Relaxed structures from a DFT study of BH2 adsorbed on Mo(110) precovered with 1.7 (CH3)3CN per nm²

They can include metastable forms and reference structures, such as a clean host or a free molecule. Learned potentials proposed many of the starting structures, and made any amorphous part.

A slab (BC12H29Mo100N3), relaxed in rev-vdW-DF2 with the first 50 atoms held:
145
Lattice="13.6343 0 0 -4.5448 12.8545 0 0 0 25" pbc="T T F"
Mo 0 0 6
Mo 2.727 0 6
Mo 5.454 0 6
Mo 8.181 0 6
Mo 10.907 0 6
Mo -0.909 2.571 6
Mo 1.818 2.571 6
Mo 4.545 2.571 6
Mo 7.272 2.571 6
Mo 9.998 2.571 6
Mo -1.818 5.142 6
Mo 0.909 5.142 6
Mo 3.636 5.142 6
Mo 6.363 5.142 6
Mo 9.089 5.142 6
Mo -2.727 7.713 6
Mo 0 7.713 6
Mo 2.727 7.713 6
Mo 5.454 7.713 6
Mo 8.181 7.713 6
Mo -3.636 10.284 6
Mo -0.909 10.284 6
Mo 1.818 10.284 6
Mo 4.545 10.284 6
Mo 7.272 10.284 6
Mo 0.909 1.286 8.226
Mo 3.636 1.286 8.226
Mo 6.363 1.286 8.226
Mo 9.089 1.286 8.226
Mo 11.816 1.286 8.226
Mo 0 3.856 8.226
Mo 2.727 3.856 8.226
Mo 5.454 3.856 8.226
Mo 8.181 3.856 8.226
Mo 10.907 3.856 8.226
Mo -0.909 6.427 8.226
Mo 1.818 6.427 8.226
Mo 4.545 6.427 8.226
Mo 7.272 6.427 8.226
Mo 9.999 6.427 8.226
Mo -1.818 8.998 8.226
Mo 0.909 8.998 8.226
Mo 3.636 8.998 8.226
Mo 6.363 8.998 8.226
Mo 9.089 8.998 8.226
Mo -2.727 11.569 8.226
Mo 0 11.569 8.226
Mo 2.727 11.569 8.226
Mo 5.454 11.569 8.226
Mo 8.181 11.569 8.226
Mo -1.808 5.133 10.405
Mo 6.353 5.137 10.441
Mo 3.633 5.165 10.43
Mo 8.18 7.714 10.448
Mo -3.632 10.293 10.443
Mo 1.839 10.289 10.426
Mo 3.64 12.836 10.429
Mo 9.067 12.848 10.43
Mo 2.717 0 10.467
Mo 10.898 0.002 10.47
Mo -0.909 2.571 10.479
Mo 1.823 2.569 10.476
Mo 4.541 2.579 10.466
Mo 7.278 2.558 10.469
Mo 9.992 2.568 10.475
Mo 0.908 5.143 10.483
Mo 9.092 5.141 10.476
Mo -2.725 7.712 10.477
Mo -0.001 7.717 10.472
Mo 2.721 7.722 10.467
Mo 5.462 7.713 10.464
Mo -0.894 10.281 10.469
Mo 4.549 10.28 10.46
Mo 7.275 10.275 10.466
Mo 0.916 12.849 10.453
Mo 6.366 1.27 12.577
Mo 11.912 1.25 12.613
Mo 5.455 3.846 12.571
Mo -0.09 3.917 12.623
Mo 8.138 3.854 12.628
Mo 1.879 6.348 12.622
Mo 4.52 6.409 12.575
Mo 9.999 6.424 12.578
Mo -1.828 9.027 12.632
Mo 0.919 8.988 12.648
Mo 3.625 8.994 12.593
Mo 6.361 9.001 12.611
Mo -2.718 11.571 12.571
Mo 0.019 11.567 12.577
Mo 2.74 11.558 12.577
Mo 5.456 11.579 12.598
Mo 8.194 11.598 12.58
Mo 0.924 1.31 12.658
Mo 3.686 1.254 12.653
Mo 9.108 1.274 12.656
Mo 2.706 3.841 12.655
Mo 10.905 3.874 12.658
Mo -0.928 6.412 12.655
Mo 7.249 6.41 12.656
Mo 9.103 9.023 12.663
N 2.341 2.205 13.946
N 9.511 2.913 13.924
N -0.464 8.045 13.922
B 8.152 7.733 14.095
H 7.543 6.833 14.705
H 8.806 8.606 14.704
C 2.304 2.26 15.438
C 9.533 2.852 15.417
H 0.772 3.811 15.436
H 1.217 6.516 15.379
C -0.401 7.977 15.415
H 8.879 0.766 15.515
H 11.304 1.583 15.457
H -1.286 5.982 15.516
H 1.77 8.211 15.535
H 1.694 0.174 15.64
H 7.548 1.956 15.573
H 0.135 2.143 15.566
H 4.413 2.793 15.623
H 11.652 3.335 15.569
H 3.313 4.196 15.555
H 8.06 4.445 15.646
H 9.749 5.014 15.629
H -2.472 7.314 15.623
H 0.08 10.094 15.638
H 3.459 0.423 15.677
H -1.666 9.736 15.68
C 0.991 7.496 15.843
C 8.578 1.754 15.906
C 10.956 2.541 15.887
C 0.947 2.815 15.885
C 3.43 3.171 15.948
C -1.463 6.992 15.927
C 2.493 0.844 16
C 9.084 4.208 15.978
C -0.673 9.372 15.993
H 1.043 7.37 16.936
H 8.586 1.702 17.007
H 10.998 2.457 16.985
H 0.904 2.92 16.981
H 3.416 3.218 17.048
H -1.43 6.928 17.026
H 2.468 0.862 17.1
H 9.096 4.19 17.079
H -0.643 9.343 17.094

A slab (BC12H29Mo100N3), relaxed in rev-vdW-DF2 with the first 50 atoms held:
145
Lattice="13.6343 0 0 -4.5448 12.8545 0 0 0 25" pbc="T T F"
Mo 0 0 6
Mo 2.727 0 6
Mo 5.454 0 6
Mo 8.181 0 6
Mo 10.907 0 6
Mo -0.909 2.571 6
Mo 1.818 2.571 6
Mo 4.545 2.571 6
Mo 7.272 2.571 6
Mo 9.998 2.571 6
Mo -1.818 5.142 6
Mo 0.909 5.142 6
Mo 3.636 5.142 6
Mo 6.363 5.142 6
Mo 9.089 5.142 6
Mo -2.727 7.713 6
Mo 0 7.713 6
Mo 2.727 7.713 6
Mo 5.454 7.713 6
Mo 8.181 7.713 6
Mo -3.636 10.284 6
Mo -0.909 10.284 6
Mo 1.818 10.284 6
Mo 4.545 10.284 6
Mo 7.272 10.284 6
Mo 0.909 1.286 8.226
Mo 3.636 1.286 8.226
Mo 6.363 1.286 8.226
Mo 9.089 1.286 8.226
Mo 11.816 1.286 8.226
Mo 0 3.856 8.226
Mo 2.727 3.856 8.226
Mo 5.454 3.856 8.226
Mo 8.181 3.856 8.226
Mo 10.907 3.856 8.226
Mo -0.909 6.427 8.226
Mo 1.818 6.427 8.226
Mo 4.545 6.427 8.226
Mo 7.272 6.427 8.226
Mo 9.999 6.427 8.226
Mo -1.818 8.998 8.226
Mo 0.909 8.998 8.226
Mo 3.636 8.998 8.226
Mo 6.363 8.998 8.226
Mo 9.089 8.998 8.226
Mo -2.727 11.569 8.226
Mo 0 11.569 8.226
Mo 2.727 11.569 8.226
Mo 5.454 11.569 8.226
Mo 8.181 11.569 8.226
Mo 5.471 0.001 10.418
Mo 10.906 0.019 10.428
Mo 13.627 0.004 10.45
Mo 7.274 2.574 10.446
Mo 12.711 2.566 10.427
Mo 9.092 5.146 10.446
Mo 2.713 7.718 10.406
Mo 10.906 7.692 10.43
Mo 2.732 0.001 10.465
Mo 8.184 0.002 10.478
Mo 1.807 2.576 10.466
Mo 4.554 2.563 10.455
Mo 9.989 2.577 10.469
Mo -1.812 5.133 10.475
Mo 0.912 5.133 10.475
Mo 3.633 5.149 10.468
Mo 6.368 5.139 10.465
Mo -0.002 7.713 10.482
Mo 5.444 7.716 10.469
Mo 8.18 7.714 10.453
Mo -3.633 10.276 10.467
Mo -0.914 10.29 10.476
Mo 1.819 10.282 10.486
Mo 4.554 10.282 10.471
Mo 7.265 10.294 10.468
Mo 0.899 1.284 12.582
Mo 3.604 1.291 12.569
Mo 9.097 1.264 12.61
Mo 11.805 1.295 12.57
Mo 2.775 3.831 12.648
Mo 5.458 3.846 12.602
Mo 10.941 3.859 12.587
Mo 4.557 6.425 12.57
Mo 7.27 6.444 12.588
Mo -0.98 6.504 12.612
Mo 10.001 6.456 12.584
Mo 0.993 8.924 12.622
Mo 9.083 9.009 12.58
Mo -0.013 11.55 12.646
Mo -2.774 11.606 12.648
Mo 2.636 11.582 12.606
Mo 5.444 11.574 12.64
Mo 8.177 11.575 12.581
Mo 6.334 1.25 12.656
Mo 0.009 3.877 12.652
Mo 8.19 3.88 12.66
Mo 1.823 6.434 12.658
Mo -1.816 9.014 12.667
Mo 3.624 8.976 12.656
Mo 6.388 8.981 12.659
N 1.42 4.784 13.934
N 5.002 9.962 13.926
N -1.427 10.649 13.941
B 7.279 2.552 14.092
H 6.653 1.67 14.714
H 7.898 3.454 14.695
H 2.937 10.991 15.311
C 1.366 4.792 15.428
H 0.548 9.581 15.437
C 4.895 10.037 15.415
C -1.355 10.644 15.434
H -0.309 3.39 15.543
H -0.484 5.945 15.469
H 3.372 8.478 15.543
H 0.245 12.131 15.519
H 4.302 12.142 15.471
H 1.299 2.617 15.595
H 3.408 4.05 15.644
H 3.277 5.827 15.628
H 1.002 6.935 15.566
H -0.888 8.522 15.582
H 6.673 11.284 15.627
H -1.399 12.821 15.598
H 5.048 7.876 15.682
H -3.204 9.506 15.664
H 6.995 9.533 15.729
H -3.432 11.275 15.671
C 3.921 11.16 15.794
C 0.72 3.492 15.929
C 0.536 5.992 15.894
C -0.458 9.489 15.889
C -0.77 11.977 15.924
C 2.793 4.902 15.98
C 4.371 8.7 15.959
C 6.281 10.326 16.007
C -2.768 10.46 16.005
H 3.757 11.191 16.883
H 0.676 3.486 17.029
H 0.448 6.006 16.992
H -0.342 9.489 16.985
H -0.709 11.987 17.023
H 2.779 4.907 17.081
H 4.289 8.735 17.056
H 6.226 10.378 17.105
H -2.739 10.462 17.106

A slab (BC12H29Mo100N3), relaxed in rev-vdW-DF2 with the first 50 atoms held:
145
Lattice="13.6343 0 0 -4.5448 12.8545 0 0 0 25" pbc="T T F"
Mo 0 0 6
Mo 2.727 0 6
Mo 5.454 0 6
Mo 8.181 0 6
Mo 10.907 0 6
Mo -0.909 2.571 6
Mo 1.818 2.571 6
Mo 4.545 2.571 6
Mo 7.272 2.571 6
Mo 9.998 2.571 6
Mo -1.818 5.142 6
Mo 0.909 5.142 6
Mo 3.636 5.142 6
Mo 6.363 5.142 6
Mo 9.089 5.142 6
Mo -2.727 7.713 6
Mo 0 7.713 6
Mo 2.727 7.713 6
Mo 5.454 7.713 6
Mo 8.181 7.713 6
Mo -3.636 10.284 6
Mo -0.909 10.284 6
Mo 1.818 10.284 6
Mo 4.545 10.284 6
Mo 7.272 10.284 6
Mo 0.909 1.286 8.226
Mo 3.636 1.286 8.226
Mo 6.363 1.286 8.226
Mo 9.089 1.286 8.226
Mo 11.816 1.286 8.226
Mo 0 3.856 8.226
Mo 2.727 3.856 8.226
Mo 5.454 3.856 8.226
Mo 8.181 3.856 8.226
Mo 10.907 3.856 8.226
Mo -0.909 6.427 8.226
Mo 1.818 6.427 8.226
Mo 4.545 6.427 8.226
Mo 7.272 6.427 8.226
Mo 9.999 6.427 8.226
Mo -1.818 8.998 8.226
Mo 0.909 8.998 8.226
Mo 3.636 8.998 8.226
Mo 6.363 8.998 8.226
Mo 9.089 8.998 8.226
Mo -2.727 11.569 8.226
Mo 0 11.569 8.226
Mo 2.727 11.569 8.226
Mo 5.454 11.569 8.226
Mo 8.181 11.569 8.226
Mo -0.91 2.571 10.448
Mo 4.568 2.572 10.436
Mo 7.274 2.569 10.448
Mo 6.371 5.122 10.439
Mo 11.799 5.133 10.427
Mo -3.624 10.273 10.408
Mo 1.819 10.303 10.428
Mo 4.541 10.286 10.443
Mo 2.721 0.009 10.477
Mo 8.178 0.007 10.464
Mo 10.905 0.002 10.455
Mo 1.826 2.57 10.466
Mo 9.991 2.57 10.465
Mo 0.903 5.141 10.464
Mo 3.643 5.136 10.452
Mo 9.091 5.153 10.462
Mo -2.725 7.712 10.483
Mo 0.009 7.707 10.476
Mo 2.725 7.718 10.463
Mo 5.456 7.705 10.465
Mo 8.169 7.713 10.479
Mo -0.909 10.283 10.487
Mo 7.279 10.284 10.467
Mo -4.542 12.848 10.47
Mo 0.898 12.851 10.46
Mo 3.612 1.271 12.633
Mo 9.102 1.278 12.606
Mo 11.808 1.297 12.601
Mo 2.735 3.85 12.579
Mo 0.017 3.855 12.584
Mo 5.454 3.854 12.582
Mo 10.95 3.863 12.579
Mo 4.548 6.421 12.58
Mo 10.095 6.388 12.604
Mo 7.28 6.451 12.638
Mo 0.896 8.979 12.649
Mo 3.642 8.981 12.583
Mo 6.318 9.041 12.645
Mo -1.91 9.06 12.635
Mo 0.066 11.492 12.613
Mo 2.733 11.53 12.574
Mo 5.436 11.578 12.596
Mo 8.168 11.577 12.572
Mo 0.858 1.301 12.656
Mo 6.339 1.259 12.654
Mo 8.2 3.888 12.659
Mo -0.887 6.443 12.652
Mo 1.868 6.396 12.654
Mo 9.093 9.016 12.659
Mo -2.747 11.547 12.656
N 2.241 0.335 13.925
N 0.521 7.347 13.945
N 7.675 8.078 13.924
B 7.267 2.575 14.085
H 6.647 1.681 14.697
H 7.901 3.462 14.696
H -0.707 11.528 15.317
C 2.342 0.257 15.414
H 9.403 6.628 15.415
C 0.482 7.406 15.437
C 7.705 7.994 15.416
H -1.156 8.845 15.429
H 4.527 0.32 15.48
H 6.93 5.949 15.485
H 1.354 9.409 15.544
H -3.233 11.192 15.54
H 2.999 2.328 15.622
H 0.021 5.283 15.65
H -1.674 7.137 15.57
H 5.672 7.213 15.575
H 2.548 8.086 15.62
H 9.847 8.356 15.559
H 1.233 2.11 15.725
H 1.764 5.655 15.677
H 6.332 9.672 15.673
H 8.052 10.134 15.662
H -4.312 12.61 15.672
C -0.841 12.517 15.799
C 6.691 6.945 15.896
C 9.113 7.595 15.867
C -0.91 7.865 15.883
C 1.541 8.396 15.942
C 2.203 1.667 16.003
C 0.772 6.009 16.003
C 7.34 9.366 15.999
C -3.324 12.212 15.954
H -0.767 12.371 16.889
H 6.706 6.874 16.995
H 9.159 7.485 16.962
H -0.957 7.976 16.978
H 1.524 8.447 17.042
H 2.27 1.632 17.102
H 0.752 6.03 17.104
H 7.353 9.33 17.1
H -3.27 12.147 17.052

A slab (BC12H29Mo100N3), relaxed in rev-vdW-DF2 with the first 50 atoms held:
145
Lattice="13.6343 0 0 -4.5448 12.8545 0 0 0 25" pbc="T T F"
Mo 0 0 6
Mo 2.727 0 6
Mo 5.454 0 6
Mo 8.181 0 6
Mo 10.907 0 6
Mo -0.909 2.571 6
Mo 1.818 2.571 6
Mo 4.545 2.571 6
Mo 7.272 2.571 6
Mo 9.998 2.571 6
Mo -1.818 5.142 6
Mo 0.909 5.142 6
Mo 3.636 5.142 6
Mo 6.363 5.142 6
Mo 9.089 5.142 6
Mo -2.727 7.713 6
Mo 0 7.713 6
Mo 2.727 7.713 6
Mo 5.454 7.713 6
Mo 8.181 7.713 6
Mo -3.636 10.284 6
Mo -0.909 10.284 6
Mo 1.818 10.284 6
Mo 4.545 10.284 6
Mo 7.272 10.284 6
Mo 0.909 1.286 8.226
Mo 3.636 1.286 8.226
Mo 6.363 1.286 8.226
Mo 9.089 1.286 8.226
Mo 11.816 1.286 8.226
Mo 0 3.856 8.226
Mo 2.727 3.856 8.226
Mo 5.454 3.856 8.226
Mo 8.181 3.856 8.226
Mo 10.907 3.856 8.226
Mo -0.909 6.427 8.226
Mo 1.818 6.427 8.226
Mo 4.545 6.427 8.226
Mo 7.272 6.427 8.226
Mo 9.999 6.427 8.226
Mo -1.818 8.998 8.226
Mo 0.909 8.998 8.226
Mo 3.636 8.998 8.226
Mo 6.363 8.998 8.226
Mo 9.089 8.998 8.226
Mo -2.727 11.569 8.226
Mo 0 11.569 8.226
Mo 2.727 11.569 8.226
Mo 5.454 11.569 8.226
Mo 8.181 11.569 8.226
Mo 5.471 0.003 10.42
Mo 10.906 0.003 10.399
Mo 7.274 2.577 10.448
Mo 0.929 5.148 10.427
Mo 9.091 5.146 10.441
Mo 2.712 7.703 10.426
Mo 10.902 7.691 10.427
Mo 2.728 0.002 10.467
Mo 8.186 -0.001 10.478
Mo 13.623 0.003 10.465
Mo -0.909 2.579 10.468
Mo 1.811 2.577 10.467
Mo 4.55 2.566 10.463
Mo 9.999 2.568 10.481
Mo -1.805 5.138 10.474
Mo 3.641 5.141 10.457
Mo 6.371 5.141 10.469
Mo -0.009 7.713 10.472
Mo 5.448 7.715 10.47
Mo 8.179 7.715 10.455
Mo -3.63 10.276 10.469
Mo -0.912 10.288 10.473
Mo 1.82 10.279 10.485
Mo 4.549 10.273 10.468
Mo 7.266 10.29 10.466
Mo 0.961 1.229 12.619
Mo 3.62 1.299 12.572
Mo 9.094 1.254 12.593
Mo 11.792 1.268 12.643
Mo 0.018 3.844 12.645
Mo 5.456 3.846 12.609
Mo 2.708 3.861 12.6
Mo 10.899 3.891 12.638
Mo 1.826 6.41 12.577
Mo 4.552 6.414 12.582
Mo 7.268 6.446 12.587
Mo 10.022 6.449 12.573
Mo -0.906 6.453 12.582
Mo 1.008 8.931 12.624
Mo 9.09 9.007 12.578
Mo -0.001 11.549 12.64
Mo 2.648 11.584 12.611
Mo 5.481 11.592 12.632
Mo 8.18 11.581 12.59
Mo 6.333 1.257 12.656
Mo 8.201 3.871 12.66
Mo -1.816 9.004 12.652
Mo 3.639 8.998 12.654
Mo 6.393 8.986 12.659
Mo -2.754 11.593 12.66
N 12.267 2.895 13.92
N 5.006 9.987 13.921
N -1.392 10.611 13.939
B 7.256 2.569 14.094
H 6.666 1.666 14.718
H 7.873 3.474 14.695
H 2.954 11.057 15.295
H 0.042 1.092 15.355
C 12.347 2.821 15.411
H 0.698 9.669 15.354
C 4.894 10.066 15.41
C -1.288 10.568 15.428
H 11.123 1.018 15.543
H 0.892 2.666 15.481
H -0.634 8.483 15.521
H 3.344 8.53 15.533
H 0.187 12.179 15.524
H 4.34 12.183 15.452
H -0.428 4.817 15.611
H 6.699 11.275 15.621
H -1.505 12.73 15.647
H 10.195 2.537 15.659
H 11.426 4.779 15.7
H 5.007 7.903 15.684
H -3.032 9.275 15.66
H 6.981 9.521 15.74
H -3.402 11.018 15.729
C 0.006 2.099 15.814
C -0.283 9.48 15.833
C 3.94 11.21 15.78
C 11.136 2.044 15.949
C -0.805 11.933 15.943
C -1.29 4.243 15.989
C 4.343 8.74 15.952
C -2.667 10.25 16.023
C 6.283 10.33 16.007
H 0.065 1.976 16.907
H -0.129 9.472 16.924
H 3.772 11.249 16.868
H 11.178 1.982 17.048
H 4.255 8.781 17.049
H -0.723 11.923 17.041
H -1.234 4.209 17.088
H -2.611 10.219 17.122
H 6.223 10.393 17.105
